Relaxed structures: P42/mnm TiO2(100) on R-3m SrZrN2(10-14)

5 cells of TiO2(100) on 3 of SrZrN2(10-14), with [012] along [3-2-1-1]; the film is strained by +4.7% and +0.7% in the plane and −3.0% along its normal. The learned potential PET-MAD placed the film on the substrate, for up to three pairs of terminations. DFT then relaxed up to 6 Å on each side of the interface, with the rest of the substrate held and the rest of the film rigid, and the same atoms of each slab alone.

The interface (60 N, 80 O, 30 Sr, 40 Ti and 30 Zr atoms), relaxed in r2SCAN+rVV10:
240
Lattice="3.3697 7.0762 0 -6.7395 7.0762 0 0 0 56" pbc="T T F"
Sr -5.055 6.736 6.942
Sr -1.685 6.736 6.942
Sr 1.685 6.736 6.942
N -0.008 1.75 7.164
N -3.377 8.826 7.164
N -0.008 8.826 7.164
Zr -1.683 3.191 7.373
N -3.376 4.767 7.382
N -0.006 4.767 7.382
Zr -5.053 10.267 7.373
Zr -1.683 10.267 7.373
N -3.376 11.843 7.382
N -1.687 3.311 9.452
N -5.057 10.387 9.452
N -1.687 10.387 9.452
Sr 0.001 1.275 9.613
Zr -3.371 4.92 9.574
Zr -0.001 4.92 9.574
Sr -3.368 8.351 9.613
Sr 0.001 8.351 9.613
Zr -3.371 11.996 9.574
N -5.056 6.377 9.737
N -1.687 6.377 9.737
N 1.683 6.377 9.737
N -3.37 4.934 11.868
N 0 4.934 11.868
N -3.37 12.01 11.868
Sr -1.685 2.919 12.029
Zr -5.055 6.458 12.029
Zr -1.685 6.457 12.029
Zr 1.685 6.457 12.029
Sr -5.055 9.995 12.029
Sr -1.685 9.995 12.029
N 0 0.905 12.191
N -3.37 7.981 12.191
N 0 7.981 12.191
N -5.055 6.538 14.305
N -1.685 6.538 14.305
N 1.685 6.538 14.305
Zr 0 0.986 14.467
Sr -3.37 4.524 14.467
Sr 0 4.524 14.467
Zr -3.37 8.062 14.467
Zr 0 8.062 14.467
Sr -3.37 11.6 14.467
N -1.685 2.51 14.628
N -5.055 9.586 14.628
N -1.685 9.586 14.628
N 0 1.067 16.743
N -3.37 8.143 16.743
N 0 8.143 16.743
Zr -1.685 2.591 16.904
Sr -5.055 6.129 16.904
Sr -1.685 6.129 16.904
Sr 1.685 6.129 16.904
Zr -5.055 9.667 16.904
Zr -1.685 9.667 16.904
N -3.37 4.115 17.066
N 0 4.115 17.066
N -3.37 11.191 17.066
N -1.685 2.671 19.18
N -5.055 9.748 19.18
N -1.685 9.748 19.18
Sr 0 0.657 19.342
Zr -3.37 4.195 19.342
Zr 0 4.195 19.342
Sr -3.37 7.734 19.342
Sr 0 7.734 19.342
Zr -3.37 11.272 19.342
N -5.055 5.719 19.503
N -1.685 5.719 19.503
N 1.685 5.719 19.503
N -3.37 4.276 21.618
N 0 4.276 21.618
N -3.37 11.352 21.618
Sr -1.685 2.262 21.779
Zr -5.055 5.8 21.779
Zr -1.685 5.8 21.779
Zr 1.685 5.8 21.779
Sr -5.055 9.338 21.779
Sr -1.685 9.338 21.779
N 0 0.248 21.941
N -3.37 7.324 21.941
N 0 7.324 21.941
N -5.055 5.881 24.055
N -1.685 5.881 24.055
N 1.685 5.881 24.055
Zr 0 0.329 24.217
Sr -3.37 3.867 24.217
Sr 0 3.867 24.217
Zr -3.37 7.405 24.217
Zr 0 7.405 24.217
Sr -3.37 10.943 24.217
N -1.685 1.853 24.378
N -5.055 8.929 24.378
N -1.685 8.929 24.378
N -0.003 0.406 26.493
N -3.348 7.476 26.481
N -0.015 7.484 26.468
Sr -5.066 5.52 26.642
Zr -1.665 1.863 26.676
Sr -1.658 5.505 26.676
Sr 1.68 5.521 26.741
Zr -1.699 8.922 26.656
Zr -5.063 8.977 26.708
N 0.019 3.447 26.823
N -3.39 10.539 26.826
N 0.006 10.538 26.784
N -1.697 1.988 28.81
N -5.027 9.051 28.857
N -1.699 9.114 28.856
Zr -0.01 10.607 28.852
Zr -0.023 3.56 29.003
Zr -3.324 10.624 28.959
N -1.719 12.034 29.004
N -1.709 4.936 29.112
N 1.571 5.028 29.218
Sr -3.35 7.052 29.368
Sr 0.027 0.115 29.456
Sr -0.035 7.128 29.526
O 0.154 2.941 31.392
O -4.627 6.213 31.487
O -1.832 7.299 31.519
O 0.856 8.524 31.559
O -3.625 11.256 31.557
Ti 1.378 4.038 32.364
Ti -1.397 2.656 32.488
Ti -2.706 12.519 32.545
Ti -0.722 8.365 32.605
Ti -3.391 6.993 32.678
O 2.245 5.844 33.176
O -0.447 4.404 33.271
O 0.182 10.095 33.292
O -2.54 8.669 33.385
O -5.133 7.207 33.552
O -0.78 1.502 33.739
O -4.864 9.994 33.721
O -2.796 5.694 33.766
O -0.135 7.134 33.785
O -2.101 11.409 33.815
Ti -1.012 5.496 34.683
Ti 1.65 6.956 34.719
Ti -5.797 8.401 34.745
Ti -3.741 4.117 34.77
Ti -3.117 9.81 34.785
O -1.996 4.095 35.581
O 0.719 5.513 35.555
O -1.344 9.771 35.597
O -3.407 14.016 35.602
O -4.046 8.431 35.654
O 0.344 2.718 36.032
O -4.36 5.531 36.015
O -1.674 6.936 36.017
O 1.024 8.353 35.991
O -3.693 11.211 36.012
Ti -1.375 2.74 36.949
Ti 1.321 4.155 36.949
Ti -3.397 6.986 36.949
Ti -0.701 8.401 36.949
Ti -2.723 12.647 36.949
O -0.415 4.25 37.844
O 2.28 5.665 37.844
O -5.133 7.081 37.844
O -2.437 8.496 37.844
O 0.258 9.911 37.844
O -0.753 1.421 38.281
O -2.775 5.666 38.281
O -0.079 7.082 38.281
O -4.797 9.912 38.281
O -2.101 11.327 38.281
Ti -3.733 4.156 39.175
Ti -1.038 5.571 39.175
Ti 1.658 6.986 39.175
Ti -5.755 8.401 39.175
Ti -3.06 9.817 39.175
O -1.994 4.061 40.068
O 0.702 5.476 40.068
O -4.016 8.307 40.068
O -1.32 9.722 40.068
O -3.342 13.967 40.068
O 0.365 2.646 40.508
O -4.352 5.477 40.508
O -1.656 6.892 40.508
O 1.039 8.307 40.508
O -3.678 11.137 40.508
Ti -1.375 2.74 41.401
Ti 1.321 4.155 41.401
Ti -3.397 6.986 41.401
Ti -0.701 8.401 41.401
Ti -2.723 12.647 41.401
O -0.415 4.25 42.296
O 2.28 5.665 42.296
O -5.133 7.081 42.296
O -2.437 8.496 42.296
O 0.258 9.911 42.296
O -0.753 1.421 42.733
O -2.775 5.666 42.733
O -0.079 7.082 42.733
O -4.797 9.912 42.733
O -2.101 11.327 42.733
Ti -3.733 4.156 43.627
Ti -1.038 5.571 43.627
Ti 1.658 6.986 43.627
Ti -5.755 8.401 43.627
Ti -3.06 9.817 43.627
O -2.013 4.138 44.533
O 0.683 5.553 44.533
O -4.035 8.383 44.533
O -1.339 9.799 44.533
O -3.361 14.044 44.533
O 0.34 2.708 44.972
O -4.378 5.539 44.972
O -1.682 6.954 44.972
O 1.014 8.369 44.972
O -3.704 11.2 44.972
Ti -1.391 2.681 45.86
Ti 1.305 4.097 45.86
Ti -3.412 6.927 45.86
Ti -0.717 8.342 45.86
Ti -2.738 12.588 45.86
O -0.462 4.334 46.763
O 2.234 5.75 46.763
O -5.179 7.165 46.763
O -2.483 8.58 46.763
O 0.212 9.995 46.763
O -0.814 1.642 47.256
O -2.836 5.887 47.256
O -0.14 7.303 47.256
O -4.858 10.133 47.256
O -2.162 11.548 47.256
Ti -3.735 4.035 48.067
Ti -1.039 5.45 48.067
Ti 1.657 6.865 48.067
Ti -5.757 8.28 48.067
Ti -3.061 9.696 48.067
O -2.146 4.355 49.018
O 0.55 5.77 49.018
O 3.245 7.186 49.018
O -4.168 8.601 49.018
O -1.472 10.016 49.018

The strained slab of P42/mnm TiO2(100) alone (80 O and 40 Ti atoms), relaxed in r2SCAN+rVV10:
120
Lattice="3.3697 7.0762 0 -6.7395 7.0762 0 0 0 30.72" pbc="T T F"
O 0.221 2.906 6.634
O -4.497 5.736 6.634
O -1.801 7.152 6.634
O 0.894 8.567 6.634
O -3.823 11.398 6.634
Ti -1.362 2.588 7.583
Ti 1.334 4.003 7.583
Ti -3.384 6.833 7.584
Ti -0.688 8.249 7.583
Ti -2.71 12.494 7.583
O -0.472 4.409 8.411
O 2.224 5.824 8.411
O -5.19 7.239 8.41
O -2.494 8.654 8.411
O 0.202 10.07 8.411
O -0.793 1.457 8.888
O -2.815 5.703 8.888
O -0.119 7.118 8.888
O -4.837 9.949 8.888
O -2.141 11.364 8.888
Ti -3.743 4.063 9.789
Ti -1.048 5.479 9.79
Ti 1.648 6.894 9.789
Ti -5.765 8.309 9.79
Ti -3.069 9.724 9.789
O -2.016 4.082 10.685
O 0.68 5.497 10.685
O -4.038 8.328 10.685
O -1.342 9.743 10.685
O -3.364 13.989 10.685
O 0.35 2.676 11.114
O -4.367 5.507 11.114
O -1.671 6.922 11.114
O 1.024 8.337 11.114
O -3.693 11.168 11.114
Ti -1.369 2.704 12.021
Ti 1.327 4.119 12.021
Ti -3.391 6.95 12.021
Ti -0.695 8.365 12.021
Ti -2.717 12.611 12.021
O -0.41 4.214 12.916
O 2.286 5.629 12.916
O -5.127 7.044 12.916
O -2.432 8.46 12.916
O 0.264 9.875 12.916
O -0.747 1.385 13.353
O -2.769 5.63 13.353
O -0.073 7.045 13.353
O -4.791 9.876 13.353
O -2.095 11.291 13.353
Ti -3.728 4.119 14.247
Ti -1.032 5.535 14.247
Ti 1.664 6.95 14.247
Ti -5.75 8.365 14.247
Ti -3.054 9.78 14.247
O -1.988 4.025 15.14
O 0.708 5.44 15.14
O -4.01 8.27 15.14
O -1.314 9.685 15.14
O -3.336 13.931 15.14
O 0.371 2.61 15.58
O -4.346 5.44 15.58
O -1.651 6.856 15.58
O 1.045 8.271 15.58
O -3.672 11.101 15.58
Ti -1.369 2.704 16.472
Ti 1.327 4.119 16.472
Ti -3.391 6.95 16.472
Ti -0.695 8.365 16.472
Ti -2.717 12.611 16.472
O -0.41 4.214 17.367
O 2.286 5.629 17.367
O -5.127 7.044 17.367
O -2.432 8.46 17.367
O 0.264 9.875 17.367
O -0.747 1.385 17.804
O -2.769 5.63 17.804
O -0.073 7.045 17.804
O -4.791 9.876 17.804
O -2.095 11.291 17.804
Ti -3.728 4.119 18.698
Ti -1.032 5.535 18.698
Ti 1.664 6.95 18.698
Ti -5.75 8.365 18.698
Ti -3.054 9.78 18.698
O -2.007 4.101 19.605
O 0.689 5.517 19.605
O -4.029 8.347 19.605
O -1.333 9.762 19.605
O -3.355 14.008 19.605
O 0.346 2.672 20.043
O -4.372 5.502 20.043
O -1.676 6.918 20.043
O 1.02 8.333 20.043
O -3.698 11.163 20.043
Ti -1.385 2.645 20.931
Ti 1.311 4.06 20.931
Ti -3.407 6.891 20.931
Ti -0.711 8.306 20.931
Ti -2.733 12.552 20.931
O -0.456 4.298 21.834
O 2.24 5.713 21.834
O -5.173 7.128 21.834
O -2.478 8.544 21.834
O 0.218 9.959 21.834
O -0.808 1.605 22.328
O -2.83 5.851 22.328
O -0.134 7.266 22.328
O -4.852 10.097 22.328
O -2.156 11.512 22.328
Ti -3.729 3.998 23.139
Ti -1.033 5.414 23.139
Ti 1.663 6.829 23.139
Ti -5.751 8.244 23.139
Ti -3.055 9.659 23.139
O -2.14 4.319 24.09
O 0.555 5.734 24.09
O 3.251 7.149 24.09
O -4.162 8.565 24.09
O -1.466 9.98 24.09
